Relaxed crystal structures

GaVO4 (P2/c), relaxed in r2SCAN:
{"group": "P2/c", "cell": {"a": 4.438, "b": 5.469, "c": 4.756, "beta": 90.45}, "sites": [["Ga", "2e", 0, 0.1769, 0.25], ["V", "2f", 0.5, 0.6792, 0.25], ["O", "4g", 0.239, 0.1221, 0.594], ["O", "4g", 0.2776, 0.3883, 0.0666]]}

GaVO4 (P-1), relaxed in r2SCAN:
{"group": "P-1", "cell": {"a": 4.461, "b": 5.487, "c": 4.794, "alpha": 89.17, "beta": 90.96, "gamma": 86.02}, "sites": [["Ga", "2i", -0.0029, 0.1698, 0.2362], ["V", "2i", 0.54, 0.6756, 0.2529], ["O", "2i", 0.2395, 0.1236, 0.5875], ["O", "2i", 0.7633, 0.1244, 0.899], ["O", "2i", 0.2707, 0.3812, 0.0568], ["O", "2i", 0.719, 0.3866, 0.4221]]}
